Relaxed structures: Al0.5Ga0.5As0.25Sb0.75/Al0.5Ga0.5Sb on Al0.5Ga0.5As0.25Sb0.75(001)

Each layer is strained to the substrate's lattice, and an alloy is one quasirandom cell.

Bulk Al0.5Ga0.5As0.25Sb0.75, strained in its (001) plane (8 Al, 4 As, 8 Ga and 12 Sb atoms), relaxed in r2SCAN+rVV10:
32
Lattice="8.5093 0 0 0 8.5093 0 0 0 12.0321" pbc="T T T"
Ga 4.251 4.26 0.6
Ga 4.233 8.5 0.587
Al 0.005 0.012 0.75
Ga 8.502 4.24 0.778
Sb 2.178 0.017 2.232
Sb 6.32 0.017 2.241
Sb 2.173 4.24 2.22
Sb 6.327 4.239 2.226
Ga 2.148 6.376 3.721
Al 2.251 2.134 3.826
Ga 6.265 2.151 3.831
Ga 6.357 6.361 3.753
Sb 0.005 2.147 5.281
As 4.243 2.161 5.294
Sb 0.018 6.357 5.273
Sb 4.234 6.367 5.283
Al 4.25 0.112 6.682
Ga 4.184 4.18 6.769
Al -0.001 8.506 6.816
Al 0.12 4.251 6.903
Sb 2.179 0.01 8.308
Sb 6.326 0.008 8.309
As 2.201 4.234 8.296
Sb 6.342 4.239 8.295
Al 2.242 2.23 9.774
Al 2.254 6.27 9.751
Ga 6.262 6.367 9.833
Al 6.261 2.133 9.875
Sb 0.019 2.153 11.246
Sb 0.008 6.353 11.246
As 4.227 2.143 11.267
As 4.238 6.362 11.251

Bulk Al0.5Ga0.5Sb, strained in its (001) plane (Al0.5Ga0.5Sb), relaxed in r2SCAN+rVV10:
{"group": "C2", "cell": {"a": 12.034, "b": 12.034, "c": 12.505, "beta": 90.0}, "sites": [["Al", "4c", 0.125, 0.8744, 0.126], ["Al", "4c", 0.1251, 0.3756, 0.1254], ["Al", "4c", 0.1255, 0.125, 0.3757], ["Al", "4c", 0.1256, 0.125, 0.8743], ["Ga", "4c", 0.1243, 0.625, 0.8742], ["Ga", "4c", 0.1244, 0.625, 0.3757], ["Ga", "4c", 0.125, 0.3757, 0.6241], ["Ga", "4c", 0.1251, 0.8743, 0.6244], ["Sb", "2a", 0, 0.25, 0], ["Sb", "2a", 0, 0.749, 0], ["Sb", "2b", 0, 0.2512, 0.5], ["Sb", "2b", 0, 0.7499, 0.5], ["Sb", "4c", 0.0005, 0.5005, 0.7488], ["Sb", "4c", 0.0006, 0.9994, 0.7488], ["Sb", "4c", 0.2489, 0.75, 0.7499], ["Sb", "4c", 0.2494, 0.4995, 0.4989], ["Sb", "4c", 0.2495, 0.5006, 0.9989], ["Sb", "4c", 0.25, 0.75, 0.2523]]}

A superlattice of the two layers (22 Al, 5 As, 26 Ga and 43 Sb atoms), relaxed in r2SCAN:
96
Lattice="8.5093 0 0 0 8.5093 0 0 0 36.805" pbc="T T T"
Al 8.492 0.025 0.746
Ga 8.504 4.225 0.721
Ga 4.259 4.26 0.696
Ga 4.277 8.503 0.721
Sb 2.14 4.234 2.242
Sb 2.15 0.024 2.259
Sb 6.363 0.022 2.328
Sb 6.368 4.232 2.258
Ga 2.122 6.377 3.742
Ga 6.39 6.347 3.801
Al 2.232 2.135 3.86
Ga 6.291 2.163 3.89
Sb 0.014 2.152 5.346
As 4.24 2.165 5.314
Sb 0.028 6.355 5.336
Sb 4.232 6.364 5.287
Al 4.251 0.109 6.698
Ga 4.183 4.185 6.791
Al 0.004 8.507 6.864
Al 0.128 4.252 6.955
Sb 2.189 0.01 8.339
Sb 6.322 0.009 8.338
As 2.21 4.238 8.329
Sb 6.339 4.241 8.323
Al 2.247 2.234 9.797
Al 2.254 6.27 9.778
Al 6.259 2.135 9.901
Ga 6.256 6.368 9.859
As 4.225 2.149 11.287
Sb 0.024 2.159 11.266
Sb 0.01 6.35 11.272
As 4.232 6.36 11.273
Ga 4.222 8.502 12.625
Ga 4.251 4.263 12.656
Al 0.021 0.015 12.793
Ga 8.505 4.24 12.844
Sb 6.318 0.023 14.243
Sb 2.183 0.019 14.293
Sb 2.183 4.239 14.288
Sb 6.319 4.24 14.286
Ga 2.16 6.379 15.788
Ga 6.344 6.395 15.771
Al 2.266 2.131 15.895
Ga 6.245 2.122 15.858
Sb 8.49 2.129 17.288
Sb 4.258 6.385 17.349
Sb 8.502 6.385 17.284
As 4.265 2.124 17.361
Ga 4.261 0.091 18.803
Ga 4.264 4.163 18.795
Ga 8.497 4.255 18.829
Al 8.501 0.005 18.852
Sb 2.147 0.023 20.376
Sb 6.359 0.014 20.393
Sb 2.134 4.233 20.351
Sb 6.372 4.238 20.375
Al 2.147 6.375 21.907
Ga 6.347 6.373 21.914
Al 2.125 2.136 21.957
Al 6.379 2.132 21.969
Sb 0 2.127 23.523
Sb 4.249 2.138 23.528
Sb 4.255 6.374 23.505
Sb 8.495 6.382 23.451
Ga 4.257 4.264 25.074
Al 8.503 4.275 25.056
Al 4.256 8.503 25.077
Al 8.501 8.489 25.062
Sb 2.13 4.265 26.617
Sb 6.374 4.258 26.63
Sb 2.121 8.494 26.63
Sb 6.382 8.505 26.644
Al 2.127 2.13 28.18
Ga 6.373 2.133 28.185
Ga 2.13 6.373 28.183
Ga 6.374 6.375 28.186
Sb 8.498 2.138 29.734
Sb 4.251 6.381 29.736
Sb 8.508 6.371 29.722
Sb 4.258 2.126 29.75
Ga 4.257 4.263 31.29
Ga 8.505 4.26 31.285
Ga 4.259 8.499 31.292
Al 8.504 8.504 31.281
Sb 2.126 4.258 32.837
Sb 6.382 4.266 32.84
Sb 2.129 8.504 32.84
Sb 6.379 8.493 32.85
Al 2.134 2.126 34.401
Al 6.375 2.128 34.395
Al 2.117 6.381 34.418
Ga 6.39 6.375 34.413
Sb 4.26 2.123 35.97
Sb 8.505 2.125 35.951
Sb 4.268 6.386 35.961
Sb 8.496 6.378 36
